Relaxed point defects in Tl2U2O7 (Imma)

Each is one defect in a periodic cell, named by the atoms that it adds and removes. Nearby atoms may have rearranged, and its site needn't be the most stable one. Unless it was free, the lattice is the bulk crystal's, which may come from another functional.

N in place of one O atom (NO55Tl16U16, charge -1), loosely relaxed in r2SCAN:
88
Lattice="8.1614 0 -8.4562 8.1614 0 8.4562 8.1614 -11.2256 0" pbc="T T T"
O 13.84 -6.946 -7.776
O 12.243 -4.684 -6.817
Tl 10.191 -2.799 -6.385
U 14.313 -8.419 -6.329
O 8.163 -0.914 -5.883
O 12.306 -8.418 -5.715
O 14.709 -9.896 -4.889
O 17.932 -9.894 -4.886
O 14.707 -6.943 -4.887
Tl 12.249 -11.219 -4.235
U 16.321 -11.221 -4.229
Tl 12.248 -5.619 -4.234
U 16.32 -5.617 -4.228
O 6.569 -4.261 -3.505
O 9.749 -4.256 -3.509
O 14.712 -4.251 -3.525
O 6.555 -1.367 -3.527
O 9.767 -1.362 -3.523
O 12.242 -2.804 -2.768
O 16.32 -10.301 -2.573
O 8.161 -6.539 -2.606
O 16.322 -6.538 -2.572
Tl 14.281 -8.417 -2.291
Tl 18.363 -8.416 -2.308
U 6.121 -2.803 -2.12
U 10.198 -2.803 -2.119
U 14.282 -2.809 -2.119
Tl 10.201 -8.416 -1.846
O 12.223 -10.305 -1.649
O 20.415 -10.306 -1.648
O 12.229 -6.533 -1.648
O 16.32 -2.862 -1.478
O 8.16 -2.751 -1.478
O 13.835 -4.268 -0.719
O 5.671 -4.224 -0.713
O 10.647 -4.228 -0.716
O 2.486 -1.388 -0.712
O 13.837 -1.383 -0.713
O 5.675 -1.338 -0.727
O 10.645 -1.344 -0.72
Tl 16.323 -11.207 -0.007
U 4.085 -5.61 -0.005
U 12.235 -5.609 -0.005
Tl 16.323 -5.631 -0.006
U 4.073 -0.002 -0.005
U 12.247 -0.002 -0.004
Tl 8.158 -11.089 0.078
Tl 8.158 -5.749 0.082
O 10.639 -9.893 0.682
O 13.829 -9.863 0.717
O 18.811 -9.868 0.722
O 22.001 -9.89 0.682
O 13.83 -6.972 0.721
O 18.814 -6.973 0.717
O 10.643 -6.948 0.681
N 8.159 -8.415 1.505
O 16.323 -8.418 1.451
O 12.236 -4.681 1.639
O 4.078 -0.929 1.639
O 12.245 -0.93 1.639
U 10.167 -8.419 2.126
U 14.275 -8.419 2.102
U 18.367 -8.418 2.101
Tl 6.127 -2.814 2.083
Tl 10.19 -2.813 2.078
Tl 14.293 -2.798 2.065
O 8.157 -4.698 2.575
O 16.32 -4.689 2.59
O 8.162 -0.924 2.591
O 12.175 -8.42 2.742
O 14.715 -9.87 3.474
O 17.925 -9.866 3.479
O 14.717 -6.972 3.479
O 17.927 -6.966 3.475
O 9.773 -6.942 3.571
Tl 12.233 -11.221 4.222
U 16.322 -11.215 4.222
Tl 12.233 -5.615 4.222
U 16.321 -5.622 4.222
O 9.764 -4.248 4.929
O 6.571 -1.355 4.947
O 9.752 -1.352 4.951
O 12.24 -2.807 5.685
O 16.319 -10.298 5.849
U 10.199 -2.809 6.336
Tl 14.28 -8.416 6.606
O 12.256 -6.531 6.805
O 10.642 -4.272 7.732

N in place of one O atom (NO55Tl16U16, charge +1), loosely relaxed in r2SCAN:
88
Lattice="8.1614 0 -8.4562 8.1614 0 8.4562 8.1614 -11.2256 0" pbc="T T T"
O 13.788 -6.923 -7.622
O 12.183 -4.623 -6.865
U 14.207 -8.36 -6.206
Tl 10.207 -2.77 -6.196
O 8.101 -0.919 -5.844
O 12.162 -8.481 -5.605
O 18.058 -9.976 -5.125
O 14.757 -9.807 -4.842
O 14.442 -6.896 -4.795
U 16.347 -11.213 -4.227
U 8.186 -5.615 -4.207
Tl 12.17 -5.49 -4.202
U 16.142 -5.544 -4.237
Tl 12.284 -0.041 -4.199
O 6.55 -4.293 -3.538
O 14.597 -4.251 -3.455
O 9.748 -4.223 -3.463
O 6.588 -1.357 -3.457
O 9.755 -1.357 -3.518
O 16.302 -6.493 -2.65
O 12.236 -2.747 -2.717
O 16.429 -10.289 -2.612
O 8.174 -6.541 -2.568
Tl 10.273 -8.48 -2.298
Tl 14.321 -8.421 -2.088
U 6.145 -2.825 -2.116
U 10.206 -2.78 -2.069
U 14.273 -2.761 -2.079
O 12.352 -10.369 -1.742
Tl 18.423 -8.418 -1.716
O 20.453 -10.251 -1.592
O 12.34 -6.459 -1.643
O 16.328 -2.795 -1.516
O 8.17 -2.801 -1.429
O 2.517 -1.42 -0.831
O 5.721 -4.268 -0.726
O 10.696 -4.231 -0.681
O 5.699 -1.408 -0.666
O 10.66 -1.312 -0.702
O 13.885 -1.285 -0.682
O 13.881 -4.175 -0.636
U 4.092 -0.031 -0.084
U 20.453 -11.189 0.035
Tl 8.136 -5.657 0.029
U 4.085 -5.608 -0.003
U 12.302 -5.585 0.009
Tl 16.339 -5.585 0.007
Tl 8.191 -0.016 -0.023
O 10.605 -9.95 0.453
O 18.823 -9.862 0.696
O 13.784 -9.831 0.73
O 10.826 -7.11 0.744
O 18.821 -6.992 0.719
O 13.886 -6.946 0.742
O 22.055 -9.792 0.849
O 16.362 -8.427 1.434
O 4.005 -0.867 1.601
O 12.255 -0.934 1.639
O 12.249 -4.719 1.674
N 8.29 -7.934 1.874
Tl 6.049 -2.71 1.918
U 10.391 -8.578 2.011
U 14.325 -8.426 2.109
U 18.354 -8.427 2.138
Tl 10.191 -2.808 2.066
Tl 14.299 -2.825 2.111
O 16.36 -4.706 2.601
O 7.928 -4.622 2.605
O 8.164 -0.925 2.559
O 12.323 -8.457 2.849
O 8.923 -7.269 2.967
O 14.781 -9.869 3.52
O 17.915 -9.885 3.522
O 14.747 -6.991 3.529
O 17.912 -6.984 3.55
Tl 12.266 -0.061 4.21
U 8.183 -0.04 4.216
Tl 12.381 -5.563 4.291
O 9.703 -4.3 4.848
O 9.793 -1.419 4.866
O 6.563 -1.35 4.959
O 12.279 -2.895 5.642
O 16.388 -10.357 5.872
Tl 14.326 -8.456 6.11
U 10.213 -2.87 6.257
O 12.303 -6.579 6.842
O 10.637 -4.324 7.635
Tl 8.243 -0.173 8.377

N in place of one O atom (NO55Tl16U16, charge +3), loosely relaxed in r2SCAN:
88
Lattice="8.1614 0 -8.4562 8.1614 0 8.4562 8.1614 -11.2256 0" pbc="T T T"
O 13.759 -6.98 -7.634
O 12.205 -4.61 -6.899
Tl 10.18 -2.797 -6.283
U 14.128 -8.36 -6.226
O 8.108 -0.941 -5.813
O 12.127 -8.483 -5.536
O 17.976 -9.868 -5.228
O 14.862 -9.739 -4.943
O 14.491 -6.89 -4.87
U 16.129 -5.489 -4.259
U 8.188 -5.611 -4.158
Tl 12.16 -5.489 -4.227
Tl 12.3 -0.068 -4.163
U 8.18 -0.022 -4.201
O 6.553 -4.281 -3.54
O 9.757 -4.215 -3.482
O 14.603 -4.199 -3.51
O 9.749 -1.348 -3.481
O 6.598 -1.353 -3.408
O 16.279 -6.464 -2.693
O 12.228 -2.755 -2.667
O 16.428 -10.284 -2.618
O 8.173 -6.428 -2.417
Tl 10.302 -8.479 -2.348
U 6.171 -2.871 -2.088
U 10.197 -2.806 -2.057
U 14.28 -2.73 -2.079
Tl 14.338 -8.422 -1.966
O 12.422 -10.442 -1.749
Tl 18.398 -8.42 -1.733
O 12.41 -6.431 -1.653
O 20.4 -10.274 -1.6
O 16.329 -2.749 -1.532
O 8.176 -2.878 -1.409
O 2.515 -1.424 -0.81
O 5.9 -4.436 -0.68
O 10.608 -4.335 -0.678
O 10.619 -1.365 -0.673
O 13.878 -1.26 -0.686
O 13.904 -4.143 -0.641
O 5.718 -1.511 -0.619
U 4.117 -0.082 -0.094
U 20.406 -11.208 0.028
Tl 8.016 -5.704 -0.04
Tl 16.355 -5.596 0.021
U 12.337 -5.546 -0.014
Tl 8.196 -0.004 0.014
O 10.61 -9.966 0.406
O 18.81 -9.857 0.709
O 10.917 -7.176 0.721
O 13.66 -9.765 0.779
O 18.846 -6.97 0.763
O 13.887 -6.912 0.806
O 21.985 -9.788 0.862
O 16.357 -8.42 1.417
O 12.232 -4.697 1.648
O 3.986 -0.861 1.606
O 12.24 -0.949 1.629
N 8.336 -7.665 1.673
U 10.542 -8.62 1.938
Tl 10.182 -2.814 2.047
Tl 6.043 -2.709 2.033
U 14.348 -8.4 2.149
U 18.339 -8.424 2.147
Tl 14.3 -2.829 2.112
O 7.967 -4.667 2.508
O 16.363 -4.76 2.622
O 8.167 -0.932 2.582
O 8.894 -7.182 2.73
O 12.332 -8.403 2.95
O 14.79 -9.863 3.51
O 17.909 -9.893 3.517
O 14.786 -7.008 3.605
O 17.871 -7.016 3.612
Tl 12.251 -0.085 4.192
U 8.193 -0.038 4.231
Tl 12.347 -5.568 4.272
O 9.674 -4.295 4.816
O 9.829 -1.418 4.885
O 6.534 -1.313 4.959
O 12.305 -2.964 5.737
O 16.399 -10.354 5.88
Tl 14.316 -8.476 6.138
U 10.209 -2.863 6.265
O 12.281 -6.569 6.83
O 10.609 -4.321 7.631
U 12.239 -5.598 8.431
Tl 8.222 -0.146 8.395

N in place of one O atom (NO55Tl16U16, atomic moments summing to 0.7 μB), loosely relaxed in r2SCAN:
88
Lattice="8.1614 0 -8.4562 8.1614 0 8.4562 8.1614 -11.2256 0" pbc="T T T"
O 13.796 -6.97 -7.742
O 12.237 -4.67 -6.815
Tl 10.174 -2.8 -6.457
U 14.236 -8.424 -6.345
O 8.165 -0.908 -5.894
O 12.241 -8.415 -5.639
O 14.731 -9.879 -4.969
O 17.911 -9.874 -4.962
O 14.76 -6.972 -4.986
U 8.162 -5.617 -4.217
Tl 12.212 -5.588 -4.232
U 8.161 -0.013 -4.238
O 6.549 -4.27 -3.507
O 9.774 -4.264 -3.512
O 14.727 -4.252 -3.504
O 6.577 -1.368 -3.511
O 9.751 -1.366 -3.507
O 12.247 -2.796 -2.736
O 16.321 -10.297 -2.604
O 8.165 -6.521 -2.569
O 16.322 -6.543 -2.606
Tl 14.273 -8.423 -2.292
Tl 18.372 -8.423 -2.3
U 6.127 -2.819 -2.113
U 10.197 -2.819 -2.114
U 14.29 -2.792 -2.108
Tl 10.225 -8.411 -1.988
O 12.273 -10.321 -1.642
O 20.373 -10.323 -1.642
O 12.271 -6.519 -1.639
O 8.161 -2.829 -1.475
O 16.32 -2.806 -1.471
O 5.679 -4.264 -0.708
O 10.642 -4.267 -0.715
O 13.857 -4.233 -0.693
O 5.709 -1.373 -0.701
O 10.616 -1.378 -0.698
O 2.474 -1.34 -0.706
O 13.852 -1.338 -0.706
Tl 16.326 -11.169 0.007
Tl 8.161 -5.729 0.036
Tl 16.324 -5.675 0.004
U 12.263 -5.597 0.002
U 20.382 -5.597 0.001
U 4.109 -0.021 -0.003
U 12.216 -0.021 -0.003
Tl 8.164 -11.009 0.067
O 10.702 -9.87 0.723
O 21.946 -9.869 0.72
O 10.689 -6.969 0.714
O 18.812 -6.965 0.749
O 13.837 -9.879 0.758
O 18.81 -9.884 0.759
O 13.835 -6.963 0.756
N 8.164 -8.462 1.244
O 16.326 -8.417 1.475
O 12.245 -4.664 1.639
O 4.089 -0.952 1.635
O 12.237 -0.953 1.635
Tl 6.138 -2.805 2.047
Tl 10.181 -2.803 2.032
Tl 14.314 -2.796 1.983
U 10.251 -8.423 2.114
U 14.288 -8.418 2.136
U 18.36 -8.419 2.134
O 8.16 -4.678 2.579
O 16.321 -4.719 2.592
O 8.163 -0.884 2.596
O 12.241 -8.414 2.82
O 14.725 -9.858 3.533
O 17.918 -9.857 3.534
O 9.727 -6.968 3.471
O 14.724 -6.971 3.525
O 17.926 -6.966 3.521
U 16.324 -11.216 4.247
U 8.161 -5.592 4.223
Tl 12.271 -5.577 4.224
Tl 4.103 -0.034 4.224
Tl 12.216 -0.035 4.225
O 6.558 -1.352 4.944
O 9.768 -1.351 4.949
O 9.756 -4.249 4.955
O 12.241 -2.799 5.721
O 16.322 -10.325 5.901
U 10.195 -2.792 6.35
Tl 14.259 -8.409 6.459
O 12.217 -6.514 6.814
O 10.622 -4.234 7.763

N in place of one O atom (NO55Tl16U16, charge +2, atomic moments summing to 0.7 μB), loosely relaxed in r2SCAN:
88
Lattice="8.1614 0 -8.4562 8.1614 0 8.4562 8.1614 -11.2256 0" pbc="T T T"
O 13.78 -6.944 -7.579
O 12.178 -4.623 -6.864
U 14.133 -8.358 -6.198
Tl 10.211 -2.768 -6.096
O 8.11 -0.922 -5.837
O 12.115 -8.472 -5.548
O 18.058 -9.951 -5.169
O 14.793 -9.772 -4.898
O 14.457 -6.91 -4.792
U 8.192 -5.602 -4.197
Tl 12.164 -5.511 -4.199
U 16.12 -5.521 -4.206
Tl 12.322 -0.082 -4.176
U 8.18 -0.003 -4.22
O 6.542 -4.294 -3.526
O 9.774 -4.216 -3.468
O 9.741 -1.361 -3.519
O 14.572 -4.237 -3.444
O 6.6 -1.35 -3.447
O 12.231 -2.71 -2.693
O 16.433 -10.287 -2.625
O 8.185 -6.52 -2.551
O 16.277 -6.476 -2.629
Tl 10.271 -8.488 -2.377
U 6.142 -2.833 -2.117
U 10.205 -2.782 -2.063
U 14.273 -2.742 -2.068
Tl 14.313 -8.411 -2.038
O 12.38 -10.396 -1.766
Tl 18.427 -8.416 -1.713
O 20.435 -10.266 -1.604
O 12.365 -6.445 -1.625
O 16.329 -2.773 -1.523
O 8.171 -2.881 -1.422
O 2.519 -1.406 -0.849
O 5.725 -4.288 -0.713
O 10.691 -4.251 -0.675
O 5.726 -1.431 -0.665
O 10.62 -1.318 -0.699
O 13.895 -1.269 -0.674
O 13.886 -4.145 -0.613
Tl 8.148 -5.502 -0.061
U 4.11 -0.047 -0.11
Tl 16.361 -11.22 -0.007
U 20.43 -11.196 0.026
U 4.073 -5.596 -0.001
U 12.32 -5.564 0.018
Tl 16.361 -5.555 0.024
O 10.624 -9.942 0.428
O 18.813 -9.852 0.687
O 13.726 -9.784 0.733
O 18.825 -6.983 0.727
O 10.849 -7.138 0.787
O 13.889 -6.921 0.769
O 21.984 -9.782 0.867
O 16.362 -8.431 1.395
O 4.013 -0.851 1.581
O 12.227 -0.945 1.622
O 12.25 -4.705 1.681
N 8.328 -7.898 1.922
Tl 6.034 -2.719 1.921
U 10.512 -8.619 2.001
U 14.351 -8.414 2.112
U 18.338 -8.425 2.134
Tl 10.178 -2.813 2.092
Tl 14.292 -2.809 2.063
O 16.367 -4.689 2.618
O 7.926 -4.637 2.62
O 8.162 -0.937 2.553
O 12.366 -8.441 2.919
O 8.933 -7.284 2.942
O 14.796 -9.87 3.503
O 17.903 -9.891 3.511
O 14.78 -6.998 3.542
O 17.889 -6.99 3.552
U 8.185 -0.051 4.209
Tl 12.247 -0.104 4.199
Tl 12.374 -5.553 4.299
O 9.689 -4.306 4.848
O 9.805 -1.428 4.851
O 6.552 -1.339 4.958
O 12.282 -2.894 5.645
O 16.394 -10.361 5.861
Tl 14.331 -8.461 6.064
U 10.214 -2.867 6.255
O 12.306 -6.57 6.855
O 10.629 -4.317 7.625
Tl 8.257 -0.175 8.366
